Relaxed structures from a DFT study of Rh(PF3) adsorbed on Rh(111) precovered with 3.0 PF3 per nm²

They can include metastable forms and reference structures, such as a clean host or a free molecule. Learned potentials proposed many of the starting structures, and made any amorphous part.

A slab (F12P4Rh65), relaxed in rev-vdW-DF2 with the first 32 atoms held:
81
Lattice="10.7803 0 0 -5.3901 9.336 0 0 0 25" pbc="T T F"
Rh 0 1.556 6
Rh 2.695 1.556 6
Rh 5.39 1.556 6
Rh 8.085 1.556 6
Rh -1.347 3.89 6
Rh 1.347 3.89 6
Rh 4.043 3.89 6
Rh 6.738 3.89 6
Rh -2.695 6.224 6
Rh 0 6.224 6
Rh 2.695 6.224 6
Rh 5.39 6.224 6
Rh -4.043 8.558 6
Rh -1.348 8.558 6
Rh 1.348 8.558 6
Rh 4.043 8.558 6
Rh 1.347 0.778 8.2
Rh 4.043 0.778 8.2
Rh 6.738 0.778 8.2
Rh 9.433 0.778 8.2
Rh 0 3.112 8.2
Rh 2.695 3.112 8.2
Rh 5.39 3.112 8.2
Rh 8.085 3.112 8.2
Rh -1.347 5.446 8.2
Rh 1.347 5.446 8.2
Rh 4.043 5.446 8.2
Rh 6.738 5.446 8.2
Rh -2.695 7.78 8.2
Rh 0 7.78 8.2
Rh 2.695 7.78 8.2
Rh 5.39 7.78 8.2
Rh 2.691 0.007 10.376
Rh 5.393 0.012 10.352
Rh 8.075 0.002 10.403
Rh 10.768 0.002 10.379
Rh 1.339 2.336 10.376
Rh 4.031 2.341 10.351
Rh 6.749 2.344 10.376
Rh 9.427 2.333 10.36
Rh 0 4.669 10.386
Rh 2.687 4.671 10.386
Rh 5.383 4.672 10.379
Rh 8.078 4.664 10.382
Rh -1.346 6.999 10.373
Rh 1.347 7.008 10.37
Rh 4.037 7.007 10.382
Rh 6.73 7.001 10.357
Rh 2.704 1.544 12.533
Rh -0.016 1.565 12.526
Rh 5.374 1.603 12.514
Rh 8.074 1.565 12.54
Rh -1.354 3.891 12.531
Rh 4.035 3.896 12.529
Rh -2.698 6.237 12.527
Rh -0.013 6.231 12.535
Rh 2.678 6.23 12.53
Rh 5.384 6.233 12.527
Rh -1.395 8.547 12.542
Rh -4.038 8.561 12.524
Rh 1.334 8.551 12.57
Rh 1.344 3.884 12.712
Rh 6.73 3.902 12.72
Rh 4.04 8.566 12.712
Rh 5.283 0.015 14.547
P 1.442 3.702 14.841
P 4.142 8.585 14.848
P 6.697 3.96 14.858
F 1.747 2.296 15.498
F 2.514 4.535 15.64
F 6.361 5.308 15.604
F 5.524 8.833 15.568
F 8.686 0.309 15.661
F 5.693 3.032 15.662
F 8 3.585 15.66
F 0.18 4.061 15.709
F -1.432 6.637 15.74
F 3.71 7.304 15.655
P -0.382 7.793 16
F 0.834 6.877 16.428
F -0.874 8.191 17.451

A slab (F12P4Rh65), relaxed in rev-vdW-DF2 with the first 32 atoms held:
81
Lattice="10.7803 0 0 -5.3901 9.336 0 0 0 25" pbc="T T F"
Rh 0 1.556 6
Rh 2.695 1.556 6
Rh 5.39 1.556 6
Rh 8.085 1.556 6
Rh -1.347 3.89 6
Rh 1.347 3.89 6
Rh 4.043 3.89 6
Rh 6.738 3.89 6
Rh -2.695 6.224 6
Rh 0 6.224 6
Rh 2.695 6.224 6
Rh 5.39 6.224 6
Rh -4.043 8.558 6
Rh -1.348 8.558 6
Rh 1.348 8.558 6
Rh 4.043 8.558 6
Rh 1.347 0.778 8.2
Rh 4.043 0.778 8.2
Rh 6.738 0.778 8.2
Rh 9.433 0.778 8.2
Rh 0 3.112 8.2
Rh 2.695 3.112 8.2
Rh 5.39 3.112 8.2
Rh 8.085 3.112 8.2
Rh -1.347 5.446 8.2
Rh 1.347 5.446 8.2
Rh 4.043 5.446 8.2
Rh 6.738 5.446 8.2
Rh -2.695 7.78 8.2
Rh 0 7.78 8.2
Rh 2.695 7.78 8.2
Rh 5.39 7.78 8.2
Rh -0.004 9.323 10.338
Rh -0.004 0.01 10.356
Rh 2.699 0.012 10.379
Rh 8.072 0.009 10.376
Rh 1.342 2.336 10.382
Rh 4.035 2.328 10.392
Rh 6.736 2.33 10.389
Rh 9.425 2.334 10.385
Rh -0.005 4.672 10.386
Rh 2.69 4.663 10.37
Rh 5.386 4.656 10.362
Rh 8.083 4.664 10.37
Rh -4.04 7.008 10.363
Rh -1.348 7.004 10.38
Rh 1.336 7.002 10.377
Rh 4.031 7.008 10.361
Rh -0.008 1.556 12.531
Rh 5.38 1.552 12.54
Rh -1.367 3.903 12.526
Rh 1.342 3.905 12.529
Rh -2.721 6.228 12.526
Rh 2.702 6.229 12.521
Rh 5.381 6.24 12.516
Rh -4.056 8.549 12.52
Rh 4.046 8.543 12.516
Rh -1.352 8.579 12.527
Rh 1.329 8.573 12.524
Rh 4.03 3.917 12.571
Rh 6.735 3.91 12.571
Rh 8.089 1.546 12.742
Rh 2.676 1.561 12.741
Rh -0.008 6.236 12.709
Rh 5.401 3.191 14.602
P 0.012 6.336 14.844
P 8.281 1.385 14.861
P 2.445 1.514 14.861
F 8.963 0.122 15.519
F 1.73 0.302 15.574
F 1.679 2.677 15.605
F 4.741 6.243 15.566
F 1.386 6.528 15.598
F -0.791 7.479 15.582
F 9.061 2.49 15.67
F -0.526 5.12 15.686
F 6.97 1.372 15.784
F 3.745 1.526 15.801
P 5.58 4.927 15.849
F 6.997 5.618 15.997
F 5.242 4.806 17.392

A slab (F12P4Rh65), relaxed in rev-vdW-DF2 with the first 32 atoms held:
81
Lattice="10.7803 0 0 -5.3901 9.336 0 0 0 25" pbc="T T F"
Rh 0 1.556 6
Rh 2.695 1.556 6
Rh 5.39 1.556 6
Rh 8.085 1.556 6
Rh -1.347 3.89 6
Rh 1.347 3.89 6
Rh 4.043 3.89 6
Rh 6.738 3.89 6
Rh -2.695 6.224 6
Rh 0 6.224 6
Rh 2.695 6.224 6
Rh 5.39 6.224 6
Rh -4.043 8.558 6
Rh -1.348 8.558 6
Rh 1.348 8.558 6
Rh 4.043 8.558 6
Rh 1.347 0.778 8.2
Rh 4.043 0.778 8.2
Rh 6.738 0.778 8.2
Rh 9.433 0.778 8.2
Rh 0 3.112 8.2
Rh 2.695 3.112 8.2
Rh 5.39 3.112 8.2
Rh 8.085 3.112 8.2
Rh -1.347 5.446 8.2
Rh 1.347 5.446 8.2
Rh 4.043 5.446 8.2
Rh 6.738 5.446 8.2
Rh -2.695 7.78 8.2
Rh 0 7.78 8.2
Rh 2.695 7.78 8.2
Rh 5.39 7.78 8.2
Rh -0.002 0.009 10.363
Rh 2.697 0.009 10.381
Rh 5.383 0.004 10.357
Rh 8.072 0.01 10.375
Rh 1.339 2.339 10.378
Rh 4.036 2.327 10.378
Rh 6.741 2.339 10.398
Rh 9.419 2.33 10.381
Rh -2.69 4.666 10.357
Rh -0.004 4.679 10.38
Rh 2.686 4.665 10.36
Rh 5.392 4.658 10.367
Rh -4.034 7.005 10.37
Rh -1.346 6.995 10.402
Rh 1.334 7.009 10.372
Rh 4.038 7.006 10.36
Rh -0.015 1.557 12.532
Rh 5.376 1.561 12.528
Rh -1.328 3.878 12.531
Rh 1.339 3.898 12.533
Rh 4.03 3.909 12.521
Rh 2.709 6.229 12.517
Rh 5.369 6.237 12.517
Rh 4.045 8.548 12.521
Rh -4.065 8.561 12.529
Rh -1.357 8.564 12.529
Rh 1.339 8.562 12.523
Rh 6.692 3.89 12.561
Rh -2.716 6.268 12.56
Rh 8.078 1.545 12.737
Rh 2.686 1.562 12.704
Rh 0.012 6.23 12.741
Rh 7.994 4.742 14.562
P 2.644 1.626 14.841
P 7.991 1.348 14.858
P 0.274 6.33 14.854
F 1.683 6.074 15.52
F 8.667 0.125 15.59
F 6.597 1.288 15.598
F 1.269 1.826 15.594
F 3.462 2.74 15.602
F 4.997 5.593 15.559
F -0.088 7.648 15.641
F 3.158 0.385 15.664
F 8.636 2.486 15.787
F -0.545 5.325 15.802
P 6.553 5.69 15.845
F -4.154 7.257 16.052
F 6.5 5.275 17.372

A slab (F12P4Rh65), relaxed in rev-vdW-DF2 with the first 32 atoms held:
81
Lattice="10.7803 0 0 -5.3901 9.336 0 0 0 25" pbc="T T F"
Rh 0 1.556 6
Rh 2.695 1.556 6
Rh 5.39 1.556 6
Rh 8.085 1.556 6
Rh -1.347 3.89 6
Rh 1.347 3.89 6
Rh 4.043 3.89 6
Rh 6.738 3.89 6
Rh -2.695 6.224 6
Rh 0 6.224 6
Rh 2.695 6.224 6
Rh 5.39 6.224 6
Rh -4.043 8.558 6
Rh -1.348 8.558 6
Rh 1.348 8.558 6
Rh 4.043 8.558 6
Rh 1.347 0.778 8.2
Rh 4.043 0.778 8.2
Rh 6.738 0.778 8.2
Rh 9.433 0.778 8.2
Rh 0 3.112 8.2
Rh 2.695 3.112 8.2
Rh 5.39 3.112 8.2
Rh 8.085 3.112 8.2
Rh -1.347 5.446 8.2
Rh 1.347 5.446 8.2
Rh 4.043 5.446 8.2
Rh 6.738 5.446 8.2
Rh -2.695 7.78 8.2
Rh 0 7.78 8.2
Rh 2.695 7.78 8.2
Rh 5.39 7.78 8.2
Rh 8.083 4.66 10.35
Rh 0 0 10.371
Rh 2.689 0 10.406
Rh 5.381 0.003 10.36
Rh 8.083 0.008 10.383
Rh 1.341 2.334 10.383
Rh 4.034 2.331 10.375
Rh 6.728 2.335 10.377
Rh 9.427 2.331 10.386
Rh -0.003 4.669 10.377
Rh 2.687 4.669 10.358
Rh 5.391 4.67 10.38
Rh -4.035 7.006 10.353
Rh -1.34 7.015 10.371
Rh 1.335 7.006 10.385
Rh 4.035 7.011 10.373
Rh -0.013 1.559 12.531
Rh 5.38 1.56 12.53
Rh -1.358 3.893 12.523
Rh 1.348 3.894 12.528
Rh 4.037 3.91 12.526
Rh 6.722 3.921 12.535
Rh -2.667 6.2 12.505
Rh 2.699 6.228 12.526
Rh -1.351 8.559 12.539
Rh 1.333 8.57 12.526
Rh 4.028 8.56 12.534
Rh 5.357 6.21 12.552
Rh -4.061 8.566 12.568
Rh 2.69 1.562 12.71
Rh 8.068 1.572 12.715
Rh 0.002 6.227 12.717
Rh 6.725 6.922 14.551
P 2.738 1.651 14.847
P 7.916 1.732 14.843
P -0.019 6.14 14.852
F 7.304 3.038 15.495
F 3.861 8.096 15.521
F 7.051 0.685 15.644
F 3.426 2.875 15.57
F -0.172 4.745 15.578
F 3.46 0.502 15.653
F 1.385 1.661 15.654
F 9.222 1.665 15.719
F 1.222 6.667 15.666
F -1.138 6.909 15.672
P 5.224 7.433 15.994
F 4.585 6.268 16.852
F 5.533 8.436 17.177

A slab (F12P4Rh65), relaxed in rev-vdW-DF2 with the first 32 atoms held:
81
Lattice="10.7803 0 0 -5.3901 9.336 0 0 0 25" pbc="T T F"
Rh 0 1.556 6
Rh 2.695 1.556 6
Rh 5.39 1.556 6
Rh 8.085 1.556 6
Rh -1.347 3.89 6
Rh 1.347 3.89 6
Rh 4.043 3.89 6
Rh 6.738 3.89 6
Rh -2.695 6.224 6
Rh 0 6.224 6
Rh 2.695 6.224 6
Rh 5.39 6.224 6
Rh -4.043 8.558 6
Rh -1.348 8.558 6
Rh 1.348 8.558 6
Rh 4.043 8.558 6
Rh 1.347 0.778 8.2
Rh 4.043 0.778 8.2
Rh 6.738 0.778 8.2
Rh 9.433 0.778 8.2
Rh 0 3.112 8.2
Rh 2.695 3.112 8.2
Rh 5.39 3.112 8.2
Rh 8.085 3.112 8.2
Rh -1.347 5.446 8.2
Rh 1.347 5.446 8.2
Rh 4.043 5.446 8.2
Rh 6.738 5.446 8.2
Rh -2.695 7.78 8.2
Rh 0 7.78 8.2
Rh 2.695 7.78 8.2
Rh 5.39 7.78 8.2
Rh 8.083 4.66 10.35
Rh 0 0 10.371
Rh 2.689 0 10.406
Rh 5.381 0.003 10.36
Rh 8.083 0.008 10.383
Rh 1.342 2.334 10.384
Rh 4.034 2.331 10.375
Rh 6.728 2.335 10.377
Rh 9.427 2.331 10.386
Rh -0.003 4.669 10.377
Rh 2.687 4.669 10.359
Rh 5.391 4.67 10.379
Rh -4.035 7.006 10.353
Rh -1.34 7.015 10.371
Rh 1.335 7.006 10.385
Rh 4.035 7.011 10.373
Rh -0.012 1.559 12.532
Rh 5.381 1.56 12.53
Rh -1.358 3.894 12.523
Rh 1.348 3.894 12.528
Rh 4.037 3.91 12.526
Rh 6.722 3.921 12.535
Rh -2.667 6.2 12.505
Rh 2.699 6.228 12.526
Rh -1.351 8.559 12.539
Rh 1.333 8.57 12.525
Rh 4.028 8.56 12.534
Rh 5.355 6.209 12.552
Rh -4.062 8.566 12.568
Rh 2.691 1.562 12.71
Rh 8.068 1.572 12.715
Rh 0.002 6.227 12.719
Rh 6.722 6.918 14.55
P 2.754 1.644 14.847
P 7.927 1.737 14.843
P -0.011 6.147 14.854
F 7.333 3.051 15.496
F 3.857 8.092 15.518
F 3.458 0.478 15.646
F 7.053 0.701 15.649
F 3.471 2.851 15.569
F -0.085 4.748 15.583
F 1.407 1.678 15.663
F 9.236 1.657 15.714
F 1.201 6.744 15.664
F -1.168 6.857 15.676
P 5.225 7.441 15.993
F 4.595 6.287 16.872
F 5.537 8.462 17.16
